Relaxed point defects in Zr7O11N2 (P1)

Each is one defect in a periodic cell, named by the atoms that it adds and removes. Nearby atoms may have rearranged, and its site needn't be the most stable one. Unless it was free, the lattice is the bulk crystal's, which may come from another functional.

Nb in place of one Zr atom (N8NbO44Zr27, atomic moments summing to 0.9 μB), relaxed in HSE06:
80
Lattice="5.6535 -1.7176 -7.5088 5.6558 -7.7042 0.0214 -10.5047 -7.7318 -0.0679" pbc="T T T"
Zr 0.563 -11.671 -7.233
Zr 2.984 -3.945 -7.214
O -0.48 -8.222 -7.128
O 7.573 -8.223 -7.076
O 4.438 -13.366 -6.945
O 6.862 -5.651 -6.932
O -3.377 -10.781 -6.72
O 4.713 -10.77 -6.671
O -3.272 -8.133 -6.685
O 4.799 -8.122 -6.642
O 1.935 -13.22 -6.372
O 4.364 -5.505 -6.34
Zr -1.877 -14.429 -6.223
Zr 0.557 -6.685 -6.181
O -0.234 -15.867 -6.137
O 2.26 -10.711 -6.074
O 2.195 -8.151 -6.099
O 4.684 -2.995 -6.063
Zr -1.762 -9.445 -5.758
Zr 6.334 -9.423 -5.727
O -0.183 -10.754 -5.528
O 2.235 -3.056 -5.502
Zr 3.565 -12.212 -5.399
Zr 5.992 -4.492 -5.379
Zr -4.37 -7.124 -5.015
Zr 3.724 -7.096 -4.991
O -0.331 -13.559 -4.941
O 2.096 -5.841 -4.921
O -2.839 -13.296 -4.631
O -0.407 -5.56 -4.593
Zr 1.434 -9.618 -4.45
O -0.164 -8.244 -4.52
O 7.915 -8.242 -4.467
Zr 3.866 -1.911 -4.434
O -2.391 -10.737 -4.209
O -2.744 -8.277 -4.228
O 5.328 -8.262 -4.195
O 5.707 -10.707 -4.15
O -2.906 -5.778 -3.916
O 5.165 -5.771 -3.87
O -5.03 -10.974 -3.751
O 3.066 -10.932 -3.706
Zr -1.21 -12.352 -3.508
N -5.307 -8.356 -3.468
Zr 1.227 -4.621 -3.483
N 2.773 -8.303 -3.385
Zr -1.251 -7 -3.134
Zr 6.805 -6.981 -3.105
O 0.622 -10.686 -2.823
Zr -3.627 -9.592 -2.796
O 3.034 -2.981 -2.798
Zr 4.497 -9.587 -2.736
O 0.5 -13.274 -2.357
O 2.897 -5.567 -2.337
N -2.069 -13.888 -2.167
Zr -5.943 -12.168 -2.206
Zr -3.5 -4.431 -2.189
N 0.379 -6.174 -2.128
O -1.763 -11.267 -1.8
O -1.532 -8.586 -1.775
O 0.645 -3.534 -1.779
O 0.868 -0.873 -1.765
Zr -5.881 -7.31 -1.603
Nb 2.222 -7.348 -1.63
O -4.669 -13.719 -1.392
O -4.243 -11.134 -1.368
O -2.24 -6.001 -1.37
O -1.811 -3.416 -1.339
N -4.153 -8.48 -0.995
N 3.916 -8.461 -0.953
Zr -0.231 -10.252 -0.836
Zr 2.19 -2.546 -0.807
Zr -2.849 -12.59 -0.635
O -6.808 -8.86 -0.563
Zr -0.407 -4.89 -0.616
O 1.29 -8.834 -0.524
N -6.679 -11.503 -0.245
N -4.254 -3.777 -0.222
Zr -2.434 -7.728 -0.028
Zr 5.634 -7.706 0.011

Nb in place of one Zr atom (N8NbO44Zr27, charge -1, atomic moments summing to 1.7 μB), relaxed in HSE06:
80
Lattice="5.6535 -1.7176 -7.5088 5.6558 -7.7042 0.0214 -10.5047 -7.7318 -0.0679" pbc="T T T"
Zr 0.561 -11.674 -7.227
Zr 2.992 -3.929 -7.216
O -0.483 -8.223 -7.134
O 7.535 -8.2 -7.037
O 4.436 -13.362 -6.949
O 6.857 -5.644 -6.935
O -3.377 -10.785 -6.711
O 4.712 -10.77 -6.687
O -3.26 -8.127 -6.688
O 4.772 -8.123 -6.644
O 1.936 -13.218 -6.367
O 4.359 -5.491 -6.335
Zr -1.884 -14.426 -6.216
Zr 0.56 -6.692 -6.192
O -0.23 -15.858 -6.146
O 2.269 -10.711 -6.073
O 2.174 -8.153 -6.123
O 4.688 -2.984 -6.049
Zr -1.754 -9.446 -5.76
Zr 6.338 -9.423 -5.739
O -0.185 -10.762 -5.536
O 2.251 -3.025 -5.502
Zr 3.574 -12.208 -5.397
Zr 5.975 -4.496 -5.383
Zr -4.367 -7.128 -5.024
Zr 3.713 -7.124 -4.978
O -0.33 -13.563 -4.93
O 2.091 -5.854 -4.921
O -2.844 -13.28 -4.632
O -0.417 -5.593 -4.612
O -0.167 -8.26 -4.513
Zr 1.452 -9.608 -4.444
O 7.953 -8.219 -4.449
Zr 3.869 -1.905 -4.425
O -2.37 -10.724 -4.197
O 5.685 -10.743 -4.179
O -2.75 -8.282 -4.238
O 5.376 -8.266 -4.204
O -2.907 -5.787 -3.921
O 5.152 -5.776 -3.865
O -5.013 -10.979 -3.748
O 3.056 -10.964 -3.701
Zr -1.202 -12.344 -3.506
N -5.294 -8.354 -3.466
Zr 1.188 -4.669 -3.462
N 2.819 -8.346 -3.448
Zr -1.259 -6.999 -3.132
Zr 6.81 -6.978 -3.105
O 0.615 -10.696 -2.828
Zr -3.617 -9.588 -2.792
Zr 4.494 -9.604 -2.755
O 3.076 -2.924 -2.77
O 0.492 -13.279 -2.353
O 2.865 -5.501 -2.335
N -2.064 -13.874 -2.167
Zr -5.949 -12.164 -2.206
Zr -3.507 -4.445 -2.185
N 0.308 -6.116 -2.12
O -1.765 -11.269 -1.798
O -1.546 -8.59 -1.783
O 0.64 -3.5 -1.785
O 0.939 -0.84 -1.758
Zr -5.884 -7.316 -1.606
Nb 2.219 -7.327 -1.615
O -4.668 -13.715 -1.391
O -4.24 -11.131 -1.366
O -2.283 -6.02 -1.366
O -1.824 -3.441 -1.345
N -4.161 -8.486 -0.992
N 3.979 -8.529 -0.968
Zr -0.22 -10.257 -0.838
Zr 2.191 -2.537 -0.81
Zr -2.85 -12.59 -0.633
Zr -0.422 -4.867 -0.611
O -6.807 -8.852 -0.549
O 1.304 -8.864 -0.506
N -6.675 -11.498 -0.233
N -4.26 -3.791 -0.225
Zr -2.441 -7.726 -0.032
Zr 5.625 -7.72 -0.004

Nb in place of one Zr atom (N8NbO44Zr27, charge -2, atomic moments summing to 0.8 μB), loosely relaxed in HSE06:
80
Lattice="5.6535 -1.7176 -7.5088 5.6558 -7.7042 0.0214 -10.5047 -7.7318 -0.0679" pbc="T T T"
Zr 3.191 -9.474 -7.507
Zr 0.556 -11.658 -7.236
Zr 3 -3.952 -7.236
O -0.452 -8.29 -7.15
O 7.485 -8.054 -7.088
O 6.878 -5.561 -6.921
O 4.613 -10.895 -6.784
O 4.257 -13.673 -6.688
O -3.336 -10.741 -6.689
O -3.317 -8.126 -6.697
O 4.797 -8.191 -6.634
O 1.842 -13.184 -6.388
O 4.397 -5.494 -6.341
Zr -1.88 -14.395 -6.212
O 2.181 -8.115 -6.173
Zr 0.525 -6.647 -6.236
O -0.258 -15.851 -6.137
O 4.703 -2.973 -6.085
O 2.229 -10.684 -6.018
Zr -1.761 -9.41 -5.761
Zr 6.406 -9.425 -5.701
O -0.247 -10.734 -5.605
Zr 3.557 -12.204 -5.442
Zr 5.993 -4.477 -5.37
O 2.296 -3.111 -5.402
Zr 1.288 -14.803 -4.998
Zr 3.734 -7.096 -5.047
O 2.085 -5.834 -5.014
O -0.335 -13.557 -4.875
O -2.843 -13.286 -4.618
O -0.189 -8.202 -4.577
O -0.366 -5.478 -4.563
O 7.922 -8.259 -4.47
Zr 3.895 -1.912 -4.435
Zr 1.414 -9.546 -4.346
O -2.753 -8.26 -4.251
O 5.357 -8.215 -4.184
O -2.347 -10.711 -4.103
O 5.718 -10.653 -4.144
O -2.905 -5.766 -3.932
O 5.187 -5.748 -3.884
O -5.038 -10.963 -3.765
O 3.07 -10.902 -3.66
N -5.292 -8.347 -3.478
N 2.836 -8.226 -3.503
Zr 1.294 -4.603 -3.531
Zr -1.161 -12.32 -3.431
Zr -1.242 -6.958 -3.162
Zr 6.797 -6.954 -3.108
O 0.505 -10.9 -3.035
Zr -3.638 -9.566 -2.793
O 3.059 -2.974 -2.787
Zr 4.442 -9.539 -2.75
O 2.917 -5.631 -2.423
O -5.074 -5.617 -2.309
N -2.061 -13.881 -2.156
Zr -3.445 -4.418 -2.161
N 0.391 -6.214 -2.14
Zr 4.521 -4.473 -2.147
O -1.602 -8.571 -1.846
O 0.753 -3.627 -1.79
O 0.852 -0.892 -1.752
Nb 2.073 -7.55 -1.692
O -1.601 -11.292 -1.625
Zr -5.888 -7.303 -1.609
O -4.687 -13.742 -1.414
O -4.212 -11.144 -1.41
O -2.202 -5.992 -1.379
O -1.704 -3.435 -1.311
Zr -0.025 -9.931 -1.16
N -4.156 -8.496 -0.988
N 3.872 -8.4 -0.957
Zr 2.195 -2.531 -0.81
O -6.807 -8.89 -0.65
Zr -2.83 -12.559 -0.608
Zr -0.284 -4.959 -0.606
N -4.29 -3.664 -0.3
N -6.674 -11.517 -0.248
O 1.243 -8.645 -0.134
Zr 5.638 -7.693 0.003

Nb in place of one Zr atom (N8NbO44Zr27, charge -3), loosely relaxed in HSE06:
80
Lattice="5.6535 -1.7176 -7.5088 5.6558 -7.7042 0.0214 -10.5047 -7.7318 -0.0679" pbc="T T T"
Zr 3.194 -9.477 -7.508
Zr 2.98 -3.934 -7.307
Zr 0.556 -11.652 -7.245
O -0.461 -8.291 -7.158
O 7.444 -8.032 -7.058
O 6.885 -5.547 -6.914
O 4.63 -10.878 -6.754
O 4.244 -13.683 -6.676
O -3.328 -10.743 -6.675
O -3.312 -8.12 -6.694
O 4.784 -8.196 -6.624
O 1.828 -13.188 -6.392
O 4.402 -5.5 -6.341
Zr -1.889 -14.396 -6.205
O 2.174 -8.121 -6.176
Zr 0.524 -6.643 -6.236
O -0.26 -15.845 -6.135
O 4.699 -2.97 -6.095
O 2.218 -10.696 -6.039
Zr -1.761 -9.402 -5.759
Zr 6.377 -9.45 -5.689
O -0.258 -10.739 -5.617
Zr 3.548 -12.21 -5.44
Zr 5.976 -4.478 -5.377
O 2.291 -3.102 -5.419
Zr 3.736 -7.092 -5.055
Zr 1.292 -14.795 -4.99
O 2.084 -5.844 -4.998
O -0.341 -13.558 -4.868
O -2.851 -13.284 -4.613
O -0.21 -8.213 -4.592
O -0.365 -5.478 -4.558
O 7.926 -8.255 -4.455
Zr 3.885 -1.916 -4.447
Zr 1.401 -9.542 -4.341
O -2.762 -8.263 -4.25
O 5.342 -8.217 -4.17
O -2.339 -10.707 -4.088
O 5.728 -10.655 -4.115
O -2.901 -5.771 -3.934
O 5.182 -5.75 -3.884
O -5.04 -10.965 -3.77
O 3.086 -10.913 -3.702
N -5.296 -8.348 -3.483
N 2.812 -8.223 -3.531
Zr 1.295 -4.607 -3.525
Zr -1.163 -12.323 -3.425
O 0.502 -10.916 -3.059
Zr -1.228 -6.966 -3.14
Zr 6.791 -6.963 -3.106
Zr -3.643 -9.56 -2.794
O 3.063 -2.978 -2.792
Zr 4.388 -9.543 -2.725
O 2.924 -5.643 -2.412
O -5.063 -5.614 -2.31
N -2.061 -13.881 -2.159
N 0.405 -6.215 -2.142
Zr 4.515 -4.48 -2.145
Zr -3.437 -4.362 -2.147
O -1.624 -8.584 -1.838
O 0.784 -3.643 -1.776
Nb 2.068 -7.62 -1.729
O 0.884 -0.882 -1.739
O -1.576 -11.301 -1.615
Zr -5.88 -7.291 -1.616
O -4.673 -13.727 -1.415
O -4.204 -11.138 -1.414
O -2.188 -5.998 -1.377
O -1.653 -3.466 -1.308
Zr 0.025 -9.911 -1.205
N -4.161 -8.489 -0.994
N 3.9 -8.315 -0.967
Zr 2.196 -2.524 -0.807
O -6.801 -8.89 -0.662
Zr -2.82 -12.554 -0.608
Zr -0.253 -4.981 -0.592
N -4.305 -3.695 -0.268
N -6.674 -11.52 -0.248
O 1.232 -8.622 -0.133
Zr 5.646 -7.688 0.004

Te in place of one Zr atom (N8O44TeZr27, charge +2), loosely relaxed in r2SCAN:
80
Lattice="5.6535 -1.7176 -7.5088 5.6558 -7.7042 0.0214 -10.5047 -7.7318 -0.0679" pbc="T T T"
Zr 0.793 -17.124 -7.549
Zr 0.572 -11.675 -7.227
O 7.608 -8.217 -7.237
Zr 2.965 -3.983 -7.187
O -0.492 -8.216 -7.126
O 4.443 -13.372 -6.936
O 6.869 -5.65 -6.921
O -3.373 -10.778 -6.726
O 4.735 -10.768 -6.669
O -3.298 -8.148 -6.68
O 4.841 -8.124 -6.634
O 1.937 -13.229 -6.373
O 4.372 -5.53 -6.348
Zr -1.845 -14.402 -6.226
Zr 0.541 -6.684 -6.164
O -0.256 -15.873 -6.127
O 2.261 -10.714 -6.08
O 2.218 -8.143 -6.088
O 4.672 -3.016 -6.089
Zr -1.774 -9.468 -5.785
Zr 6.283 -9.426 -5.678
O -0.196 -10.775 -5.511
O 2.18 -3.107 -5.492
Zr 3.564 -12.214 -5.397
Zr 6.026 -4.473 -5.359
O -0.325 -13.548 -4.964
Zr -4.362 -7.114 -5.006
Zr 3.718 -7.077 -4.985
O 2.119 -5.817 -4.913
O -2.822 -13.305 -4.627
O -0.394 -5.524 -4.552
Zr 1.408 -9.635 -4.459
O 7.856 -8.261 -4.54
O -0.155 -8.232 -4.529
Zr 3.877 -1.906 -4.456
O -2.425 -10.75 -4.223
O -2.722 -8.267 -4.221
O 5.26 -8.262 -4.171
O 5.702 -10.669 -4.127
O -2.913 -5.772 -3.91
O 5.181 -5.76 -3.87
O -5.042 -10.956 -3.751
O 3.086 -10.9 -3.702
Zr 1.304 -4.522 -3.552
Zr -1.198 -12.335 -3.526
N -5.324 -8.357 -3.471
N 2.666 -8.272 -3.302
Zr -1.253 -7.021 -3.16
Zr 6.806 -6.984 -3.111
O 0.611 -10.694 -2.835
Zr -3.619 -9.585 -2.788
O 2.992 -3.062 -2.85
Zr 4.48 -9.563 -2.706
O 0.515 -13.261 -2.352
O 2.967 -5.667 -2.252
N -2.069 -13.914 -2.171
Zr -5.897 -12.171 -2.195
Zr -3.487 -4.421 -2.187
N 0.503 -6.344 -2.109
O -1.765 -11.277 -1.807
O -1.537 -8.599 -1.782
O 0.667 -3.639 -1.793
O 0.781 -0.934 -1.764
Zr -5.883 -7.302 -1.603
Te 2.174 -7.301 -1.577
O -4.661 -13.73 -1.391
O -4.233 -11.14 -1.371
O -2.161 -5.961 -1.385
O -1.774 -3.339 -1.307
N -4.147 -8.466 -0.991
Zr -0.256 -10.26 -0.858
N 3.806 -8.294 -0.93
Zr 2.182 -2.559 -0.814
Zr -2.834 -12.607 -0.626
O -6.822 -8.863 -0.569
O 1.286 -8.8 -0.64
Zr -0.397 -4.888 -0.579
N -6.674 -11.502 -0.254
N -4.241 -3.755 -0.204
Zr -2.43 -7.726 -0.026

Te in place of one Zr atom (N8O44TeZr27), loosely relaxed in r2SCAN:
80
Lattice="5.6535 -1.7176 -7.5088 5.6558 -7.7042 0.0214 -10.5047 -7.7318 -0.0679" pbc="T T T"
Zr 0.559 -11.667 -7.23
O -0.462 -8.248 -7.117
Zr 2.952 -3.971 -7.14
O 4.433 -13.39 -6.99
O 7.586 -8.212 -6.996
O 6.861 -5.636 -6.967
O -3.365 -10.767 -6.714
O 4.638 -10.775 -6.678
O -3.268 -8.135 -6.711
O 4.814 -8.119 -6.688
O 1.932 -13.222 -6.383
O 4.363 -5.493 -6.32
Zr -1.865 -14.414 -6.211
Zr 0.57 -6.706 -6.178
O -0.224 -15.857 -6.139
O 2.222 -10.714 -6.082
O 2.209 -8.154 -6.11
O 4.691 -2.984 -6.093
Zr -1.76 -9.454 -5.786
Zr 6.356 -9.482 -5.837
O -0.204 -10.797 -5.489
Zr 3.557 -12.209 -5.416
Zr 5.995 -4.481 -5.386
O 2.276 -3.112 -5.364
Zr -4.354 -7.119 -5.022
Zr 3.775 -7.115 -5.025
O -0.317 -13.554 -4.934
O 2.112 -5.864 -4.886
O -0.41 -5.558 -4.676
O -2.833 -13.277 -4.648
Zr 1.438 -9.625 -4.469
O -0.123 -8.23 -4.496
O 7.981 -8.229 -4.406
Zr 3.878 -1.903 -4.428
O -2.722 -8.273 -4.257
O -2.413 -10.734 -4.231
O 5.656 -10.737 -4.228
O 5.373 -8.272 -4.227
O -2.927 -5.776 -3.92
O 5.175 -5.77 -3.87
O -5.018 -10.969 -3.757
O 3.087 -10.952 -3.712
Zr -1.209 -12.321 -3.538
N -5.283 -8.344 -3.464
Zr 1.22 -4.559 -3.534
N 2.846 -8.349 -3.449
Zr -1.267 -6.95 -3.153
Zr 6.816 -6.991 -3.124
O 0.655 -10.605 -2.775
Zr -3.591 -9.584 -2.801
Zr 4.577 -9.637 -2.768
O 3.043 -3.016 -2.774
O 0.475 -13.223 -2.354
O 2.945 -5.658 -2.288
N -2.066 -13.87 -2.174
Zr -5.914 -12.158 -2.202
N 0.269 -5.954 -2.22
Zr -3.496 -4.42 -2.183
O -1.794 -11.221 -1.836
O -1.484 -8.548 -1.787
O 0.602 -3.405 -1.821
O 0.867 -0.844 -1.756
Te 2.268 -7.401 -1.707
Zr -5.873 -7.294 -1.623
O -4.68 -13.71 -1.384
O -4.249 -11.123 -1.376
O -2.292 -5.984 -1.357
O -1.828 -3.347 -1.318
N -4.15 -8.479 -1.004
N 3.863 -8.378 -0.961
Zr -0.239 -10.27 -0.814
Zr 2.194 -2.535 -0.815
Zr -2.849 -12.577 -0.653
O -6.812 -8.839 -0.556
Zr -0.429 -4.832 -0.649
N -6.671 -11.501 -0.243
O 1.245 -8.905 -0.202
N -4.237 -3.807 -0.212
Zr -4.847 -15.408 -0.047
Zr -2.446 -7.712 -0.044

Te in place of one Zr atom (N8O44TeZr27, charge -2), relaxed in r2SCAN:
80
Lattice="5.6535 -1.7176 -7.5088 5.6558 -7.7042 0.0214 -10.5047 -7.7318 -0.0679" pbc="T T T"
Zr 5.602 -1.772 -7.487
O -0.491 -8.218 -7.198
Zr 0.581 -11.775 -7.117
O 7.651 -8.307 -7.114
Zr 2.937 -4.054 -7.05
O 4.454 -13.346 -7.013
O 6.879 -5.756 -7.028
O -3.542 -10.94 -6.9
O 4.556 -10.75 -6.786
O -3.228 -8.241 -6.679
O 4.837 -8.121 -6.719
O 1.985 -13.266 -6.388
Zr -1.874 -14.445 -6.263
O 4.423 -5.5 -6.281
Zr 0.59 -6.787 -6.224
O -0.222 -15.897 -6.13
O 2.225 -8.179 -6.136
O 2.224 -10.731 -6.013
O 4.643 -2.989 -5.986
Zr 6.374 -9.5 -5.913
Zr -1.603 -9.49 -5.746
Zr 6.043 -4.439 -5.383
Zr 3.707 -12.122 -5.334
O -0.16 -10.944 -5.256
O 2.23 -3.08 -5.207
Zr -4.23 -7.144 -5.065
O -0.306 -13.624 -4.995
Zr 3.833 -7.185 -5.024
O 2.151 -5.901 -4.861
O -2.828 -13.313 -4.692
O -0.433 -5.762 -4.717
O 7.946 -8.151 -4.622
O -0.106 -8.347 -4.541
O 5.389 -10.955 -4.43
O -2.588 -10.832 -4.366
Zr 1.516 -9.653 -4.373
Zr -6.604 -9.512 -4.443
O 5.435 -8.416 -4.256
O -2.616 -8.31 -4.244
O -2.882 -5.807 -3.922
O 5.186 -5.876 -3.811
O -5.131 -10.995 -3.665
Zr -1.217 -12.399 -3.604
O 3.03 -11.027 -3.626
Zr 1.126 -4.55 -3.645
N 2.95 -8.387 -3.503
N -5.088 -8.319 -3.542
Zr 6.831 -7.085 -3.152
Zr -1.253 -6.987 -3.132
Zr -3.58 -9.625 -2.814
O 0.719 -10.587 -2.671
Zr 4.555 -9.66 -2.678
O 2.845 -3.962 -2.684
O -7.258 -9.138 -2.478
O 0.438 -13.343 -2.385
N -2.088 -13.925 -2.208
N 0.307 -5.931 -2.232
Zr -3.559 -4.521 -2.157
Zr -5.842 -12.302 -2.125
O -1.743 -11.29 -1.917
O 0.522 -3.3 -1.932
O -1.551 -8.62 -1.821
O 6.329 -8.529 -1.788
Zr -6.045 -7.538 -1.687
Te 2.502 -7.224 -1.685
O -4.183 -11.216 -1.365
O -2.296 -6.075 -1.384
O -4.624 -13.77 -1.303
O -1.863 -3.448 -1.264
N -4.233 -8.604 -0.973
Zr 2.28 -2.536 -0.98
N 3.82 -8.584 -0.884
Zr -0.23 -10.282 -0.819
Zr -0.4 -4.822 -0.658
Zr -2.767 -12.633 -0.643
N -6.621 -11.504 -0.272
N -4.235 -3.88 -0.193
O -6.822 -8.845 -0.083
Zr -2.533 -7.758 -0.074
O 1.223 -9.005 -0.04

Te in place of one Zr atom (N8O44TeZr27, charge -4), relaxed in r2SCAN:
80
Lattice="5.6535 -1.7176 -7.5088 5.6558 -7.7042 0.0214 -10.5047 -7.7318 -0.0679" pbc="T T T"
Zr 0.522 -11.658 -7.232
Zr 2.946 -3.937 -7.205
O 4.426 -13.381 -7.051
O 6.884 -5.838 -7.131
O 4.479 -10.804 -6.869
O -0.558 -8.289 -6.905
O -3.28 -8.168 -6.785
O -3.475 -10.894 -6.74
O 4.882 -8.127 -6.67
O 1.937 -13.187 -6.415
O 2.201 -8.102 -6.271
O 4.333 -5.459 -6.349
O -0.138 -15.823 -6.175
Zr -1.763 -14.418 -6.249
Zr 0.554 -6.808 -6.215
O 4.582 -2.952 -6.179
O 2.175 -10.696 -6.079
Zr -1.835 -9.618 -5.95
Zr 6.179 -9.634 -5.87
O 7.813 -8.53 -5.912
Zr 3.576 -12.186 -5.418
O -0.261 -10.879 -5.425
Zr 5.935 -4.508 -5.395
Zr -4.22 -7.168 -5.083
O 2.181 -3.245 -5.109
Zr 3.78 -7.201 -4.959
O -0.284 -13.575 -4.93
O 2.09 -5.98 -4.809
O -0.482 -5.713 -4.766
O -2.871 -13.331 -4.735
O 5.268 -10.957 -4.493
Zr 3.811 -1.806 -4.515
Zr 1.413 -9.684 -4.421
O -2.546 -8.337 -4.387
O -2.549 -10.854 -4.284
O 0.087 -8.192 -4.291
O 5.621 -8.435 -4.097
O -2.906 -5.873 -3.954
O -5.185 -11.095 -3.879
O 5.145 -5.88 -3.904
O -1.898 -15.589 -3.756
N 2.989 -8.605 -3.77
O 2.903 -11.155 -3.658
N -5.001 -8.436 -3.655
Zr 1.053 -4.601 -3.679
Zr -1.206 -12.315 -3.568
Zr -1.232 -6.999 -3.184
Zr 6.848 -6.962 -3.079
O 0.533 -10.774 -2.795
Zr 4.386 -9.775 -2.849
Zr -3.474 -9.593 -2.828
O -6.912 -9.871 -2.517
O -5.185 -5.799 -2.379
O 2.567 -4.339 -2.378
Zr -5.943 -12.186 -2.173
N 0.163 -5.86 -2.234
N -2.039 -13.69 -2.146
Zr -3.629 -4.602 -2.147
Zr -6.194 -7.648 -2.036
O 0.42 -3.164 -1.977
O -1.834 -11.127 -1.88
O -1.635 -8.578 -1.884
O 1.173 -0.685 -1.609
Te 2.862 -6.74 -1.474
O -4.582 -13.672 -1.436
O -4.261 -11.103 -1.448
O -2.339 -6.033 -1.35
O -1.967 -3.41 -1.311
N -4.284 -8.497 -1.057
N 3.933 -8.528 -1.09
Zr 2.207 -2.58 -0.995
Zr -0.245 -10.287 -0.838
Zr -2.857 -12.518 -0.681
Zr -0.481 -4.789 -0.681
O -6.897 -8.769 -0.331
N -6.596 -11.44 -0.191
N -4.3 -3.819 -0.226
O 1.219 -8.885 -0.128
Zr -2.621 -7.727 -0.12
Zr 5.628 -7.711 -0.036

Te in place of one Zr atom (N8O44TeZr27, charge -3, atomic moments summing to 0.7 μB), loosely relaxed in r2SCAN:
80
Lattice="5.6535 -1.7176 -7.5088 5.6558 -7.7042 0.0214 -10.5047 -7.7318 -0.0679" pbc="T T T"
Zr 0.561 -11.741 -7.185
O -0.473 -8.254 -7.184
Zr 3.042 -4.071 -7.206
O 6.898 -10.696 -7.135
O 6.85 -5.557 -7.086
O 4.397 -10.918 -7.032
O 4.432 -13.446 -6.899
O 7.392 -8.041 -6.903
O -3.247 -8.136 -6.756
O -3.455 -10.77 -6.627
O 4.784 -8.196 -6.601
O 1.901 -13.233 -6.421
Zr 0.556 -6.747 -6.268
O 4.404 -5.532 -6.321
O -0.24 -15.844 -6.162
Zr -1.862 -14.373 -6.211
O 2.167 -8.174 -6.187
O 2.228 -10.722 -5.979
O 4.569 -2.977 -6.019
Zr -1.736 -9.497 -5.851
Zr 6.551 -9.352 -5.598
O -0.205 -10.856 -5.474
Zr 3.753 -12.095 -5.414
Zr 5.952 -4.489 -5.395
Zr -4.289 -7.101 -5.087
O 2.12 -5.881 -5.052
Zr 3.77 -7.162 -5.019
O -0.312 -13.575 -4.889
O 2.265 -3.093 -4.855
O -2.876 -13.262 -4.692
O -0.373 -5.7 -4.661
O 5.318 -10.903 -4.564
O -0.167 -8.308 -4.588
Zr 1.379 -9.687 -4.431
Zr -6.546 -9.579 -4.422
O 8.013 -8.179 -4.397
O -2.718 -8.279 -4.346
O -2.353 -10.722 -4.167
O 5.429 -8.367 -4.056
O -2.884 -5.782 -3.973
O 5.136 -5.825 -3.876
O -4.981 -11.007 -3.785
Zr 1.185 -4.599 -3.689
O 2.991 -10.968 -3.59
N 2.838 -8.335 -3.56
Zr -1.148 -12.29 -3.507
N -5.164 -8.296 -3.493
Zr -1.3 -7.011 -3.204
Zr 6.795 -6.943 -3.064
O 0.523 -10.899 -2.943
Zr -3.547 -9.562 -2.793
Zr 4.508 -9.794 -2.726
O 2.795 -5.046 -2.561
O -7.045 -10.167 -2.521
O -5.132 -5.701 -2.292
N -2.067 -13.827 -2.196
Zr -5.946 -12.128 -2.199
N 0.283 -6.076 -2.201
Zr -3.496 -4.55 -2.17
O 0.63 -3.297 -2.076
O -1.693 -8.628 -1.963
Te 1.823 -7.881 -1.861
O -1.669 -11.257 -1.748
Zr -5.979 -7.41 -1.656
O 1.145 -0.709 -1.637
O -4.747 -13.715 -1.397
O -4.172 -11.117 -1.399
O -2.284 -6.118 -1.399
O -1.761 -3.619 -1.277
N 4.144 -8.773 -0.967
N -4.256 -8.538 -0.957
Zr -0.094 -10.163 -0.94
Zr 2.187 -2.452 -0.849
Zr -2.805 -12.54 -0.617
Zr -0.289 -4.988 -0.607
O -6.894 -8.775 -0.289
N -4.254 -3.822 -0.311
N -6.638 -11.493 -0.196
Zr -2.556 -7.753 -0.075
Zr 5.604 -7.716 0.02

Te in place of one Zr atom (N8O44TeZr27, charge -1, atomic moments summing to 0.7 μB), loosely relaxed in r2SCAN:
80
Lattice="5.6535 -1.7176 -7.5088 5.6558 -7.7042 0.0214 -10.5047 -7.7318 -0.0679" pbc="T T T"
Zr 11.262 -9.427 -7.459
Zr 0.565 -11.727 -7.188
O -0.499 -8.224 -7.17
Zr 2.919 -4.065 -7.059
O 4.424 -13.309 -6.971
O 6.848 -5.661 -7.041
O 4.613 -10.717 -6.797
O 7.508 -8.234 -6.836
O -3.448 -10.802 -6.697
O -3.269 -8.179 -6.736
O 4.76 -8.099 -6.682
O 1.89 -13.275 -6.41
O 4.389 -5.505 -6.323
O -0.224 -15.843 -6.159
Zr -1.879 -14.416 -6.178
Zr 0.549 -6.761 -6.248
O 2.174 -8.213 -6.102
O 2.252 -10.759 -6.039
O 4.616 -2.984 -6.03
Zr 6.269 -9.551 -5.92
Zr -1.728 -9.493 -5.817
O -0.165 -10.832 -5.445
Zr 5.968 -4.485 -5.389
Zr 3.716 -12.088 -5.313
O 2.172 -3.113 -5.231
Zr -4.311 -7.104 -5.063
O 2.107 -5.866 -5.078
Zr 3.787 -7.138 -5.021
O -0.324 -13.572 -4.916
O -2.848 -13.234 -4.672
O -0.424 -5.757 -4.692
Zr 1.431 -9.642 -4.455
O -0.15 -8.317 -4.522
O 5.338 -10.977 -4.409
Zr 3.894 -1.84 -4.378
O -2.712 -8.252 -4.294
O 8.106 -8.104 -4.312
O -2.379 -10.707 -4.22
O 5.43 -8.425 -4.215
O 5.173 -5.864 -3.887
O -2.896 -5.732 -3.935
O -4.989 -11.016 -3.765
Zr 1.122 -4.675 -3.657
O 3.001 -10.9 -3.622
Zr -1.208 -12.328 -3.534
N -5.203 -8.327 -3.478
N 2.871 -8.284 -3.446
Zr -1.292 -7.007 -3.162
Zr 6.819 -7.004 -3.114
O 0.598 -10.657 -2.782
Zr -3.577 -9.571 -2.797
Zr 4.582 -9.687 -2.696
O 2.831 -5.099 -2.688
O 3.301 -2.546 -2.561
O 0.467 -13.295 -2.33
N -2.091 -13.881 -2.171
Zr -5.928 -12.136 -2.205
N 0.284 -6.042 -2.205
Zr -3.526 -4.459 -2.179
O 0.61 -3.365 -1.993
O -1.778 -11.282 -1.827
O -1.605 -8.627 -1.848
Zr -5.952 -7.357 -1.658
Te 2.46 -7.375 -1.67
O 0.844 -0.823 -1.727
O -4.732 -13.698 -1.37
O -4.218 -11.094 -1.373
O -2.323 -6.064 -1.392
O -1.811 -3.489 -1.297
N -4.227 -8.499 -0.968
Zr -0.252 -10.275 -0.851
N 3.886 -8.641 -0.91
Zr 2.205 -2.517 -0.824
Zr -0.388 -4.878 -0.667
Zr -2.869 -12.567 -0.63
O -6.878 -8.787 -0.348
N -6.67 -11.51 -0.219
O 1.255 -8.926 -0.177
N -4.265 -3.829 -0.247
Zr -2.531 -7.724 -0.069
